Relaxed structures from a DFT study of an interstitial O2 molecule in amorphous Ga-Zn oxide (Ga:Zn = 1:2)

They can include metastable forms and reference structures, such as a clean host or a free molecule. Learned potentials proposed many of the starting structures, and made any amorphous part.

A periodic cell (Ga24O86Zn48, net moment 2 μB), relaxed in r2SCAN:
158
Lattice="12.5407 0 0 0 12.5407 0 0 0 12.5407" pbc="T T T"
Zn 11.22 7.225 0.034
O 6.999 11.538 0.031
O 11.85 0.637 0.081
Zn 2.155 11.088 0.098
Ga 7.278 7.735 0.207
O 6.84 3.063 0.429
O 0.389 10.329 0.416
Zn 1.03 3.92 0.538
O 8.933 1.234 0.577
Ga 5.62 10.474 0.574
O 4.552 1.451 0.944
O 9.641 6.429 0.884
Ga 10.209 4.679 0.972
O 1.934 5.615 1.023
Ga 11.687 11.564 1.016
O 10.008 10.893 1.056
Zn 2.689 1.078 1.183
Zn 7.098 4.801 1.25
Ga 3.243 6.915 1.349
Zn 8.396 11.923 1.29
O 11.93 4.475 1.592
Zn 12.125 1.704 1.734
O 12.217 7.378 1.688
Zn 0.735 8.932 1.701
O 1.437 2.447 1.881
O 7.407 7.942 2.054
O 2.595 8.433 2.084
Ga 8.936 2.041 2.22
O 8.927 3.913 2.152
O 2.473 11.906 2.16
O 5.325 10.027 2.331
O 4.765 6.684 2.368
Zn 5.474 2.079 2.5
Ga 0.258 5.873 2.553
O 12.264 12.306 2.639
O 4.16 3.587 2.743
Zn 9.243 7.318 2.664
Ga 5.765 8.282 2.866
O 10.586 1.722 2.962
O 7.324 1.688 3.05
O 6.655 4.832 3.13
Zn 4.118 11.319 3.095
Ga 2.368 3.377 3.216
O 7.999 11.415 3.213
Ga 4.891 5.132 3.445
O 10.035 8.839 3.521
O 0.615 9.742 3.491
Ga 1.255 11.49 3.55
O 1.552 4.963 3.565
O 5.117 0.333 3.818
Ga 8.262 4.503 3.928
Ga 6.971 0.146 4.031
Zn 2.433 8.914 3.95
O 9.286 5.959 4.076
Ga 11.23 0.428 4.184
Zn 11.788 8.57 4.243
Ga 9.08 10.217 4.205
O 12.288 6.658 4.309
O 2.893 10.757 4.527
O 5.372 8.35 4.646
O 2.529 2.454 4.81
O 10.342 11.438 4.889
O 4.116 5.414 5.041
O 0.432 12.389 5.04
Zn 4.142 1.226 5.245
Zn 1.381 5.959 5.23
Zn 10.735 5.992 5.329
O 8.254 3.357 5.359
O 2.269 7.757 5.498
Zn 4.236 7.214 5.684
O 8.185 9.667 5.706
O 7.381 0.565 5.779
O 10.722 1.34 5.75
Zn 1.3 1.347 5.873
O 5.152 2.747 5.867
Zn 3.503 3.851 6.002
Zn 6.298 9.338 6.021
O 11.497 4.367 6.088
Ga 6.902 2.37 6.192
Zn 10.072 3.056 6.192
O 6.918 5.819 6.168
O 12.267 9.16 6.155
Zn 11.938 11.058 6.181
Zn 9.38 0.102 6.266
Zn 3.42 11.101 6.35
O 2.993 0.478 6.661
O 1.856 4.817 6.806
O 5.359 10.885 6.838
Ga 1.416 8.662 6.894
O 10.031 6.824 6.982
Zn 8.666 8.276 7.061
O 6.775 5.134 7.154
O 0.634 2.194 7.446
Ga 0.221 3.965 7.35
O 4.085 7.081 7.575
Zn 11.349 8.131 7.594
O 6.817 8.236 7.604
O 2.286 10.088 7.575
Zn 6.975 11.717 7.558
O 11.508 11.626 7.937
O 8.771 12.034 7.91
O 6.848 2.093 8.045
O 9.509 3.39 8.046
O 0.626 7.463 8.078
Zn 2.702 6.007 8.157
Zn 10.031 5.265 8.287
Zn 12.081 0.859 8.403
Ga 2.731 0.905 8.46
O 9.901 9.157 8.505
Ga 5.514 7.5 8.639
Zn 4.87 10.62 8.749
Ga 9.999 11.016 8.819
O 3.446 2.538 8.92
O 11.934 4.641 8.922
Zn 5.312 2.264 9.147
Ga 8.301 2.583 9.098
O 1.233 0.212 9.287
Zn 1.945 10.915 9.326
O 3.735 12.053 9.281
Zn 0.3 6.21 9.545
O 6.653 11.17 9.549
O 4.953 8.947 9.688
O 5.91 6.148 9.762
O 9.355 6.161 9.833
O 2.201 5.433 9.858
O 11.472 1.625 10.067
Zn 9.669 7.975 10.094
Zn 2.638 3.593 10.384
O 7.547 3.663 10.398
Zn 7.654 5.581 10.403
O 8.539 1.331 10.501
Zn 11.538 3.485 10.529
Zn 6.735 9.533 10.556
O 9.893 11.379 10.598
O 5.523 1.292 10.836
O 1.985 9.696 10.804
Zn 7.139 12.519 10.835
Zn 0.664 1.145 11.094
Zn 4.035 0.017 11.157
Zn 0.295 9.003 11.204
Zn 10.306 0.611 11.266
O 0.916 3.214 11.326
O 0.227 6.931 11.31
Zn 3.811 8.946 11.286
Zn 4.978 5.748 11.39
O 8.263 8.644 11.413
O 10.97 8.741 11.361
O 4.231 3.949 11.538
Zn 1.96 6.214 11.638
O 2.265 0.42 11.941
Ga 8.351 2.686 11.868
Zn 9.634 10.028 11.938
O 10.032 3.648 11.979
O 3.654 7.112 12.063
Ga 5.232 2.568 12.189
O 4.073 10.847 12.187
O 6.833 5.994 12.337
O 5.828 8.825 12.307

A periodic cell (Ga24O86Zn48, net moment 2 μB), relaxed in HSE06:
158
Lattice="12.5407 0 0 0 12.5407 0 0 0 12.5407" pbc="T T T"
Zn 11.233 7.223 0.048
O 6.991 11.539 0.041
O 11.858 0.617 0.083
Zn 2.147 11.092 0.076
Ga 7.268 7.747 0.206
O 6.85 3.067 0.42
O 0.391 10.318 0.426
O 8.931 1.234 0.58
Zn 1.035 3.921 0.555
Ga 5.614 10.477 0.577
O 4.552 1.474 0.947
O 9.66 6.419 0.902
Ga 10.21 4.671 0.984
O 1.974 5.594 0.999
O 10.009 10.893 1.044
Ga 11.688 11.55 1.018
Zn 2.694 1.074 1.185
Zn 7.102 4.801 1.242
Ga 3.246 6.909 1.345
Zn 8.396 11.916 1.292
O 11.929 4.479 1.601
Zn 12.132 1.675 1.739
O 12.252 7.368 1.686
Zn 0.757 8.928 1.713
O 1.437 2.443 1.89
O 7.392 7.945 2.051
O 2.607 8.418 2.098
Ga 8.939 2.037 2.218
O 8.932 3.903 2.161
O 2.467 11.912 2.168
O 5.316 10.028 2.329
O 4.765 6.683 2.365
Zn 5.473 2.08 2.507
Ga 0.229 5.867 2.577
O 12.255 12.29 2.641
Zn 9.22 7.315 2.674
O 4.154 3.589 2.757
Ga 5.754 8.285 2.865
O 7.33 1.683 3.046
O 10.586 1.704 2.955
O 6.65 4.822 3.12
Zn 4.114 11.328 3.1
Ga 2.363 3.384 3.216
O 7.999 11.419 3.223
Ga 4.89 5.134 3.436
O 10.028 8.839 3.519
O 0.62 9.741 3.495
Ga 1.252 11.489 3.549
O 1.548 4.971 3.555
O 5.121 0.339 3.823
Ga 8.25 4.491 3.923
Ga 6.972 0.153 4.031
Zn 2.436 8.921 3.957
O 9.265 5.947 4.075
Ga 11.223 0.421 4.183
Zn 11.785 8.574 4.238
Ga 9.078 10.214 4.204
O 12.267 6.651 4.314
O 2.89 10.763 4.528
O 5.36 8.35 4.641
O 2.526 2.462 4.806
O 10.341 11.431 4.885
O 4.121 5.414 5.03
O 0.428 12.396 5.029
Zn 4.141 1.238 5.247
Zn 1.373 5.962 5.225
Zn 10.711 5.982 5.331
O 8.241 3.357 5.359
O 2.26 7.757 5.502
O 10.699 1.332 5.736
Zn 4.225 7.21 5.684
O 8.183 9.655 5.694
O 7.374 0.57 5.777
Zn 1.303 1.349 5.871
O 5.154 2.746 5.879
Zn 3.502 3.856 5.984
Zn 6.299 9.328 6.018
O 11.484 4.365 6.093
O 6.926 5.809 6.143
Ga 6.899 2.368 6.198
Zn 10.066 3.048 6.195
O 12.267 9.165 6.152
Zn 11.937 11.066 6.179
Zn 9.365 0.089 6.252
Zn 3.419 11.101 6.353
O 2.994 0.481 6.661
O 1.844 4.821 6.801
O 5.361 10.877 6.841
Ga 1.407 8.663 6.893
O 10.029 6.828 6.98
O 6.764 5.161 7.128
Zn 8.663 8.283 7.068
Ga 0.211 3.968 7.347
O 0.616 2.2 7.43
O 4.089 7.075 7.576
Zn 11.346 8.134 7.58
O 6.813 8.232 7.604
O 2.28 10.085 7.569
Zn 6.974 11.712 7.574
O 11.514 11.628 7.938
O 8.777 12.007 7.896
O 6.85 2.104 8.049
O 9.505 3.388 8.049
Zn 2.701 6.002 8.146
O 0.621 7.477 8.083
Zn 10.033 5.265 8.291
Zn 12.091 0.862 8.413
Ga 2.744 0.901 8.459
O 9.908 9.156 8.507
Ga 5.513 7.499 8.638
Zn 4.876 10.616 8.749
Ga 10.01 11.012 8.812
O 3.45 2.529 8.924
O 11.941 4.644 8.922
Ga 8.302 2.586 9.101
Zn 5.319 2.283 9.163
O 1.246 0.225 9.286
Zn 1.943 10.92 9.313
O 3.735 12.048 9.277
Zn 0.317 6.211 9.545
O 6.648 11.18 9.556
O 4.956 8.944 9.687
O 5.912 6.154 9.759
O 9.345 6.169 9.823
O 2.211 5.437 9.855
O 11.478 1.625 10.075
Zn 9.659 7.979 10.101
Zn 2.648 3.598 10.386
O 7.559 3.661 10.402
Zn 7.652 5.579 10.402
O 8.541 1.335 10.503
Zn 11.557 3.482 10.533
Zn 6.727 9.54 10.561
O 9.908 11.375 10.586
O 5.52 1.296 10.843
O 1.977 9.717 10.804
Zn 7.133 12.527 10.848
Zn 0.668 1.152 11.1
Zn 4.033 0.015 11.152
Zn 0.297 8.994 11.211
Zn 10.312 0.605 11.261
O 0.925 3.219 11.337
O 0.242 6.938 11.307
Zn 3.808 8.957 11.28
Zn 4.982 5.759 11.387
O 8.255 8.65 11.417
O 10.968 8.725 11.367
O 4.253 3.948 11.524
Zn 1.973 6.216 11.635
O 2.27 0.422 11.944
Ga 8.363 2.686 11.868
Zn 9.646 10.027 11.925
O 10.035 3.649 11.991
O 3.659 7.127 12.065
Ga 5.242 2.572 12.191
O 4.074 10.849 12.19
O 6.838 6.008 12.34
O 5.829 8.837 12.308

A periodic cell (Ga24O86Zn48, charge -1, net moment 1 μB), relaxed in r2SCAN:
158
Lattice="12.5407 0 0 0 12.5407 0 0 0 12.5407" pbc="T T T"
O 7.005 11.492 0.049
O 11.856 0.616 0.087
Zn 2.138 11.051 0.076
Ga 7.285 7.703 0.18
O 6.874 3.1 0.372
O 0.377 10.304 0.403
O 8.922 1.222 0.513
Zn 0.992 3.924 0.566
Ga 5.618 10.436 0.579
O 9.626 6.444 0.829
Ga 10.147 4.68 0.907
O 1.94 5.591 1.026
O 10.025 10.864 1.027
Ga 11.702 11.542 1.022
Zn 2.699 1.042 1.235
O 4.565 1.473 1.194
Zn 7.086 4.811 1.238
Ga 3.208 6.928 1.347
Zn 8.418 11.895 1.278
O 11.863 4.478 1.556
Zn 12.106 1.687 1.734
O 12.19 7.353 1.658
Zn 0.691 8.921 1.705
O 1.407 2.426 1.883
O 7.407 7.913 2.035
O 8.906 3.918 2.13
O 2.547 8.416 2.119
Ga 8.891 2.037 2.162
O 2.453 11.866 2.175
O 4.767 6.719 2.321
O 5.322 9.988 2.326
Ga 0.169 5.864 2.583
Zn 9.265 7.339 2.62
O 4.072 3.694 2.696
O 12.255 12.298 2.652
O 10.54 1.69 2.916
Zn 5.374 2.157 2.851
Ga 5.781 8.27 2.884
O 7.307 1.67 3.011
O 6.628 4.839 3.113
Zn 4.096 11.251 3.091
Ga 2.318 3.379 3.213
O 8.026 11.409 3.194
Ga 4.862 5.192 3.41
O 10.056 8.855 3.482
O 0.586 9.742 3.492
O 1.425 4.91 3.586
Ga 1.243 11.481 3.575
O 5.128 0.185 3.852
Ga 8.251 4.537 3.904
Ga 6.986 0.137 4.014
O 9.287 5.986 4.039
Zn 2.379 8.898 3.987
Ga 11.214 0.429 4.172
Ga 9.091 10.213 4.192
O 12.268 6.67 4.32
Zn 11.774 8.584 4.29
O 2.871 10.744 4.555
O 5.362 8.365 4.661
O 2.538 2.418 4.792
O 10.343 11.436 4.898
O 4.045 5.479 4.982
O 0.435 12.4 5.058
O 5.288 2.634 5.191
Zn 1.403 5.939 5.246
Zn 4.139 1.084 5.264
Zn 10.708 6.024 5.338
O 8.248 3.455 5.372
O 2.22 7.753 5.534
O 7.428 0.629 5.73
O 10.714 1.358 5.714
Zn 4.223 7.246 5.736
O 8.182 9.626 5.659
Zn 3.654 3.775 5.827
Zn 1.312 1.354 5.917
Zn 6.292 9.435 6.023
Ga 6.842 2.479 6.133
O 11.434 4.399 6.134
Zn 9.364 0.113 6.239
Zn 10.044 3.056 6.177
O 12.243 9.168 6.168
Zn 11.943 11.071 6.204
Zn 3.421 11.082 6.376
O 3.021 0.499 6.721
O 1.828 4.819 6.822
O 5.384 10.999 6.831
O 10.018 6.85 6.988
Zn 8.602 8.235 7.022
Ga 1.386 8.627 6.961
Ga 0.214 3.975 7.338
O 5.988 4.422 7.262
O 0.58 2.195 7.45
O 4.695 4.215 7.521
O 6.746 8.148 7.492
O 3.966 7.174 7.616
Zn 11.256 8.239 7.64
O 2.246 10.103 7.56
Zn 6.872 12.163 7.608
O 8.751 12.185 7.934
O 6.711 1.852 7.963
O 9.441 3.346 8.037
O 11.464 11.614 7.96
Zn 3.125 5.584 8.166
Zn 10.019 5.241 8.253
O 0.476 7.703 8.277
Zn 12.095 0.831 8.428
Ga 2.824 0.873 8.548
O 9.753 9.197 8.509
Ga 5.472 7.497 8.608
Zn 4.972 10.629 8.722
Ga 9.902 11.06 8.814
O 11.916 4.65 8.918
Ga 8.215 2.431 8.961
O 3.518 2.437 9.156
O 1.262 0.206 9.302
Zn 1.954 10.883 9.324
O 3.744 11.96 9.321
Zn 0.458 6.176 9.429
Zn 5.444 2.586 9.47
O 6.699 11.214 9.551
O 5.016 8.969 9.68
O 2.274 5.352 9.841
O 5.767 6.134 9.757
O 9.2 6.117 9.75
O 11.467 1.601 10.09
Zn 9.595 7.917 10.055
O 7.244 3.529 10.173
Zn 7.509 5.475 10.243
O 8.515 1.333 10.458
Zn 2.623 3.52 10.499
Zn 11.526 3.473 10.483
Zn 6.775 9.57 10.564
O 9.854 11.387 10.607
O 1.994 9.667 10.809
Zn 7.114 12.518 10.899
O 5.522 1.259 11.002
Zn 0.669 1.123 11.115
Zn 0.323 8.874 11.066
Zn 4.041 12.53 11.168
Zn 10.286 0.606 11.296
O 0.243 6.83 11.262
O 10.986 8.668 11.258
Zn 3.84 8.933 11.254
O 0.87 3.197 11.362
Zn 4.947 5.725 11.444
O 8.278 8.638 11.414
O 4.261 3.892 11.61
Zn 1.976 6.147 11.624
Ga 8.284 2.676 11.778
O 9.909 3.692 11.881
Zn 9.709 9.983 11.903
O 2.284 0.416 11.977
O 3.629 7.115 12.063
O 4.067 10.82 12.207
O 6.828 5.967 12.292
O 5.836 8.802 12.287
Ga 5.205 2.506 12.382
Zn 11.249 7.178 12.515

A periodic cell (Ga24O86Zn48, charge -1, net moment 1 μB), relaxed in HSE06:
158
Lattice="12.5407 0 0 0 12.5407 0 0 0 12.5407" pbc="T T T"
Zn 2.127 11.056 0.043
O 11.86 0.598 0.09
O 6.994 11.503 0.057
Ga 7.271 7.72 0.18
O 6.877 3.099 0.371
O 0.381 10.293 0.418
O 8.919 1.224 0.526
Zn 0.999 3.928 0.587
Ga 5.611 10.445 0.577
Ga 10.148 4.67 0.928
O 9.653 6.433 0.859
O 2.027 5.542 0.967
O 10.025 10.866 1.017
Ga 11.702 11.528 1.024
Zn 2.693 1.043 1.228
O 4.553 1.493 1.153
Zn 7.089 4.809 1.237
Ga 3.214 6.917 1.335
Zn 8.417 11.888 1.278
O 11.86 4.476 1.578
Zn 12.114 1.659 1.741
O 12.251 7.328 1.655
Zn 0.724 8.913 1.714
O 1.407 2.426 1.9
O 7.391 7.923 2.032
O 8.909 3.909 2.147
O 2.567 8.396 2.129
Ga 8.899 2.034 2.171
O 2.446 11.88 2.183
O 4.769 6.712 2.315
O 5.312 9.993 2.32
Ga 0.113 5.851 2.631
Zn 9.231 7.333 2.639
O 4.08 3.676 2.723
O 12.245 12.281 2.653
Zn 5.382 2.136 2.799
O 10.544 1.675 2.917
Ga 5.763 8.273 2.876
O 7.313 1.668 3.017
O 6.623 4.835 3.111
Zn 4.092 11.263 3.09
Ga 2.319 3.388 3.219
O 8.024 11.41 3.201
Ga 4.862 5.189 3.401
O 10.05 8.85 3.479
O 0.596 9.738 3.495
O 1.437 4.934 3.561
Ga 1.241 11.479 3.571
O 5.129 0.207 3.836
Ga 8.232 4.524 3.913
Ga 6.983 0.137 4.01
Zn 2.391 8.903 3.989
O 9.255 5.976 4.053
Ga 11.209 0.418 4.174
Ga 9.089 10.207 4.188
O 12.234 6.657 4.336
Zn 11.772 8.586 4.284
O 2.872 10.751 4.55
O 5.348 8.365 4.65
O 2.539 2.438 4.798
O 10.346 11.421 4.89
O 4.044 5.478 4.967
O 0.433 12.405 5.046
Zn 1.402 5.94 5.239
Zn 4.135 1.101 5.255
O 5.295 2.632 5.258
O 8.243 3.44 5.374
Zn 10.674 6.006 5.351
O 2.211 7.753 5.532
O 8.182 9.614 5.647
O 7.422 0.607 5.729
O 10.69 1.34 5.705
Zn 4.22 7.236 5.732
Zn 3.688 3.78 5.83
Zn 1.316 1.36 5.91
Zn 6.293 9.42 6.014
Ga 6.866 2.44 6.136
O 11.424 4.387 6.128
Zn 9.359 0.082 6.232
Zn 10.045 3.04 6.185
O 12.242 9.168 6.162
Zn 11.949 11.073 6.201
Zn 3.416 11.083 6.375
O 3.019 0.498 6.714
O 1.799 4.839 6.823
O 5.381 10.985 6.831
O 10.011 6.848 6.994
Zn 8.597 8.236 7.029
Ga 1.38 8.624 6.956
Ga 0.203 3.98 7.334
O 5.942 4.513 7.292
O 0.558 2.201 7.43
O 4.679 4.266 7.545
O 6.742 8.143 7.486
O 2.234 10.101 7.548
O 3.967 7.19 7.614
Zn 11.258 8.231 7.624
Zn 6.88 12.129 7.617
O 8.754 12.136 7.92
O 6.734 1.875 7.965
O 9.439 3.346 8.041
O 11.468 11.617 7.955
Zn 3.103 5.607 8.153
Zn 10.014 5.24 8.266
O 0.476 7.702 8.27
Zn 12.098 0.837 8.433
Ga 2.823 0.867 8.539
O 9.767 9.188 8.514
Ga 5.472 7.5 8.602
Zn 4.968 10.629 8.722
Ga 9.918 11.046 8.81
O 11.918 4.652 8.918
Ga 8.218 2.451 8.98
O 3.511 2.423 9.15
O 1.264 0.216 9.296
Zn 1.944 10.889 9.306
O 3.735 11.958 9.313
Zn 0.459 6.179 9.433
Zn 5.438 2.583 9.452
O 6.688 11.224 9.557
O 5.018 8.97 9.674
O 2.272 5.356 9.834
O 9.206 6.121 9.76
O 5.792 6.172 9.773
O 11.471 1.605 10.095
Zn 9.594 7.92 10.07
O 7.261 3.535 10.193
Zn 7.516 5.482 10.26
O 8.519 1.341 10.466
Zn 2.63 3.528 10.487
Zn 11.551 3.474 10.489
Zn 6.764 9.573 10.564
O 9.874 11.382 10.596
O 1.98 9.692 10.805
Zn 7.108 12.527 10.904
O 5.52 1.264 10.986
Zn 0.669 1.131 11.116
Zn 0.323 8.867 11.073
Zn 3.834 8.95 11.243
Zn 4.036 12.535 11.158
Zn 10.293 0.6 11.289
O 0.261 6.841 11.263
O 10.985 8.655 11.279
O 0.88 3.203 11.374
Zn 4.951 5.746 11.44
O 8.27 8.645 11.417
O 4.286 3.9 11.574
Zn 1.996 6.15 11.611
Ga 8.296 2.675 11.79
O 9.913 3.691 11.904
Zn 9.713 9.983 11.895
O 2.282 0.416 11.972
O 3.638 7.142 12.057
O 4.067 10.827 12.203
O 6.833 5.982 12.307
O 5.838 8.821 12.286
Ga 5.215 2.519 12.351
Zn 11.268 7.174 12.536

A periodic cell (Ga24O86Zn48, charge -2), relaxed in r2SCAN:
158
Lattice="12.5407 0 0 0 12.5407 0 0 0 12.5407" pbc="T T T"
O 11.838 0.667 0.116
O 6.941 11.569 0.075
Ga 7.302 7.731 0.187
O 6.858 3.113 0.365
O 8.928 1.247 0.506
O 0.374 10.374 0.471
Zn 0.991 3.93 0.602
Ga 5.585 10.461 0.573
O 9.662 6.486 0.807
Ga 10.152 4.714 0.902
O 1.938 5.602 1.022
O 10.02 10.896 1.01
O 4.553 1.487 1.148
Ga 11.695 11.594 1.053
Zn 2.69 1.029 1.238
Zn 7.066 4.819 1.236
Zn 8.397 11.91 1.27
Ga 3.194 6.941 1.359
O 11.856 4.492 1.582
O 12.223 7.366 1.643
Zn 0.692 8.961 1.705
Zn 12.1 1.729 1.77
O 1.414 2.437 1.912
O 7.41 7.931 2.044
O 8.899 3.946 2.11
Ga 8.891 2.06 2.156
O 2.526 8.402 2.168
O 2.466 11.914 2.245
O 4.757 6.722 2.328
O 5.295 9.971 2.313
Ga 0.181 5.881 2.591
Zn 9.29 7.366 2.599
O 4.077 3.699 2.687
O 12.25 12.333 2.688
Zn 5.364 2.138 2.825
O 10.525 1.713 2.945
Ga 5.776 8.267 2.892
O 7.3 1.673 2.967
O 6.631 4.891 3.118
Zn 4.097 11.239 3.117
O 8.032 11.44 3.205
Ga 2.338 3.38 3.251
Ga 4.857 5.192 3.418
O 10.078 8.884 3.459
O 0.58 9.754 3.523
O 1.43 4.913 3.59
Ga 1.247 11.49 3.598
O 5.143 0.168 3.852
Ga 8.261 4.574 3.888
Ga 7.005 0.189 4.043
O 9.316 6.013 4.018
Zn 2.355 8.885 4.034
Ga 11.21 0.435 4.195
Ga 9.089 10.224 4.18
O 12.287 6.679 4.324
Zn 11.774 8.581 4.303
O 2.879 10.719 4.583
O 5.353 8.356 4.672
O 2.567 2.442 4.834
O 10.343 11.431 4.91
O 3.997 5.464 4.979
O 5.32 2.595 5.11
O 0.441 12.384 5.09
Zn 4.159 1.067 5.27
O 8.273 3.462 5.319
Zn 1.447 5.907 5.267
Zn 10.73 6.007 5.328
O 2.212 7.743 5.593
O 8.181 9.572 5.619
O 7.443 0.689 5.743
O 10.732 1.346 5.745
Zn 4.237 7.22 5.763
Zn 1.334 1.353 5.909
Zn 3.842 3.751 5.88
Zn 6.296 9.442 6.028
O 11.428 4.366 6.107
Zn 9.335 0.133 6.237
Ga 6.793 2.691 6.221
Zn 10.017 3.044 6.153
O 12.243 9.13 6.208
Zn 11.932 11.05 6.206
Zn 3.432 11.072 6.394
O 3.029 0.487 6.729
O 5.393 11.006 6.837
O 1.766 4.872 6.899
O 10.043 6.835 6.985
Zn 8.601 8.209 7.008
Ga 1.381 8.614 7.018
O 6.147 4.339 7.09
Ga 0.202 3.935 7.319
O 0.577 2.157 7.454
O 6.748 8.152 7.494
O 3.982 7.075 7.632
O 2.26 10.086 7.578
Zn 6.85 12.247 7.574
O 4.811 3.931 7.651
Zn 11.237 8.234 7.672
O 8.73 12.13 7.914
O 6.7 1.777 7.993
O 9.405 3.324 8.016
O 11.453 11.584 7.961
Zn 10 5.209 8.245
Zn 3.339 5.354 8.156
Zn 12.056 0.811 8.431
O 0.465 7.835 8.478
O 9.723 9.182 8.51
Ga 2.743 0.849 8.551
Ga 5.472 7.492 8.602
Zn 4.994 10.66 8.739
Ga 9.884 11.045 8.812
O 11.897 4.616 8.896
Ga 8.174 2.436 8.972
O 3.365 2.399 9.219
O 1.204 0.154 9.318
Zn 5.329 2.633 9.267
Zn 0.561 6.061 9.327
Zn 1.946 10.866 9.334
O 3.712 11.954 9.323
O 6.694 11.232 9.586
O 9.187 6.117 9.723
O 5.027 8.972 9.665
O 2.353 5.346 9.816
O 5.758 6.135 9.763
O 11.452 1.608 10.092
Zn 9.583 7.903 10.064
O 7.284 3.55 10.203
Zn 7.5 5.478 10.219
O 8.504 1.331 10.465
Zn 11.506 3.486 10.503
Zn 2.584 3.523 10.56
Zn 0.364 8.63 10.643
Zn 6.801 9.594 10.577
O 9.896 11.385 10.602
O 1.968 9.618 10.795
Zn 7.048 0.036 10.903
O 5.473 1.333 10.921
Zn 0.635 1.13 11.125
Zn 4.022 0.036 11.156
O 0.238 6.687 11.193
O 11.053 8.633 11.178
Zn 3.848 8.936 11.232
Zn 10.263 0.616 11.308
O 0.829 3.21 11.397
O 8.316 8.666 11.438
Zn 4.95 5.748 11.459
Zn 2.003 6.123 11.609
O 4.215 3.944 11.66
Ga 8.278 2.706 11.765
O 9.915 3.716 11.884
Zn 9.832 9.97 11.888
O 2.257 0.416 11.973
O 3.623 7.141 12.077
O 4.037 10.827 12.179
Ga 5.191 2.538 12.337
O 6.83 5.998 12.302
O 5.858 8.835 12.274
Zn 11.325 7.189 12.484
Zn 2.085 11.024 12.494

A periodic cell (Ga24O86Zn48, charge -2), relaxed in HSE06:
158
Lattice="12.5407 0 0 0 12.5407 0 0 0 12.5407" pbc="T T T"
O 11.841 0.652 0.124
O 6.926 11.581 0.088
Ga 7.288 7.75 0.188
O 6.865 3.111 0.367
O 8.929 1.251 0.521
O 0.383 10.375 0.495
Zn 0.995 3.939 0.623
Ga 5.571 10.471 0.57
O 9.696 6.481 0.836
Ga 10.157 4.711 0.927
O 2.023 5.557 0.962
O 10.018 10.901 1.002
O 4.542 1.509 1.111
Ga 11.694 11.584 1.061
Zn 2.685 1.025 1.232
Zn 7.071 4.816 1.231
Ga 3.199 6.933 1.344
Zn 8.392 11.905 1.276
O 11.858 4.497 1.608
O 12.288 7.346 1.638
Zn 0.727 8.96 1.714
Zn 12.108 1.703 1.782
O 1.411 2.441 1.925
O 7.394 7.945 2.04
O 8.903 3.942 2.126
Ga 8.899 2.06 2.165
O 2.547 8.385 2.176
O 4.758 6.72 2.321
O 5.28 9.976 2.304
O 2.468 11.961 2.296
Ga 0.133 5.877 2.637
Zn 9.258 7.366 2.616
O 4.081 3.684 2.709
O 12.236 12.319 2.696
Zn 5.37 2.117 2.783
O 10.529 1.705 2.95
Ga 5.757 8.273 2.885
O 7.308 1.674 2.972
O 6.628 4.894 3.11
Zn 4.094 11.248 3.126
O 8.03 11.448 3.219
Ga 2.335 3.391 3.252
Ga 4.856 5.191 3.403
O 10.071 8.885 3.457
O 0.592 9.751 3.53
O 1.449 4.944 3.568
Ga 1.245 11.491 3.607
O 5.149 0.181 3.842
Ga 8.242 4.568 3.893
O 9.287 6.008 4.027
Zn 2.367 8.886 4.037
Ga 7.005 0.201 4.052
Ga 11.201 0.427 4.2
Ga 9.086 10.223 4.18
O 12.253 6.669 4.341
Zn 11.772 8.588 4.296
O 2.882 10.713 4.588
O 5.341 8.36 4.663
O 2.563 2.461 4.837
O 10.342 11.423 4.908
O 4.012 5.461 4.969
O 5.328 2.581 5.141
O 0.436 12.39 5.087
Zn 4.149 1.075 5.254
O 8.261 3.463 5.323
Zn 1.439 5.908 5.266
Zn 10.696 5.99 5.34
O 2.203 7.739 5.594
O 8.181 9.561 5.609
O 10.71 1.334 5.742
O 7.44 0.686 5.752
Zn 4.238 7.211 5.757
Zn 1.334 1.36 5.903
Zn 3.876 3.751 5.861
Zn 6.298 9.434 6.021
O 11.415 4.352 6.101
Zn 9.325 0.114 6.235
Ga 6.797 2.694 6.239
Zn 10.007 3.032 6.157
O 12.24 9.132 6.205
Zn 11.929 11.054 6.206
Zn 3.433 11.069 6.395
O 3.024 0.486 6.72
O 5.393 10.999 6.839
O 1.726 4.898 6.91
O 10.034 6.832 6.991
Zn 8.595 8.21 7.013
Ga 1.371 8.611 7.009
O 6.125 4.332 7.106
Ga 0.182 3.934 7.317
O 0.561 2.161 7.44
O 6.744 8.145 7.483
O 4.814 3.936 7.647
O 3.994 7.068 7.627
O 2.255 10.075 7.566
Zn 6.856 12.244 7.58
Zn 11.234 8.227 7.657
O 8.729 12.087 7.904
O 6.712 1.789 8.006
O 9.388 3.325 8.015
O 11.452 11.587 7.959
Zn 3.322 5.358 8.137
Zn 9.991 5.206 8.259
Zn 12.056 0.816 8.438
Ga 2.731 0.839 8.537
O 0.46 7.833 8.47
O 9.734 9.175 8.514
Ga 5.476 7.491 8.597
Zn 4.998 10.664 8.74
Ga 9.895 11.034 8.81
O 11.893 4.612 8.897
Ga 8.174 2.452 8.998
O 3.345 2.384 9.207
Zn 5.298 2.601 9.239
O 1.201 0.155 9.313
Zn 0.566 6.051 9.323
Zn 1.939 10.868 9.306
O 3.703 11.953 9.311
O 6.684 11.243 9.596
O 9.198 6.126 9.733
O 5.029 8.972 9.656
O 2.356 5.341 9.806
O 5.788 6.16 9.77
O 11.455 1.613 10.101
Zn 9.584 7.911 10.08
O 7.335 3.564 10.241
Zn 7.516 5.487 10.242
O 8.508 1.333 10.477
Zn 11.525 3.487 10.519
Zn 2.593 3.525 10.554
Zn 0.357 8.611 10.612
Zn 6.793 9.601 10.577
O 9.911 11.379 10.594
O 1.948 9.633 10.778
Zn 7.047 0.044 10.913
O 5.47 1.338 10.905
Zn 4.016 0.04 11.145
Zn 0.632 1.141 11.132
O 0.256 6.69 11.184
O 11.057 8.624 11.197
Zn 3.847 8.949 11.218
Zn 10.269 0.608 11.305
O 0.842 3.216 11.411
Zn 4.958 5.765 11.448
O 8.309 8.674 11.443
O 4.242 3.949 11.621
Zn 2.024 6.125 11.592
Ga 8.299 2.708 11.781
O 9.934 3.714 11.914
Zn 9.839 9.971 11.884
O 2.252 0.412 11.967
O 3.634 7.165 12.067
O 4.031 10.83 12.168
Ga 5.206 2.55 12.311
O 6.835 6.016 12.315
O 5.859 8.856 12.27
Zn 2.056 11.019 12.411
Zn 11.352 7.187 12.5
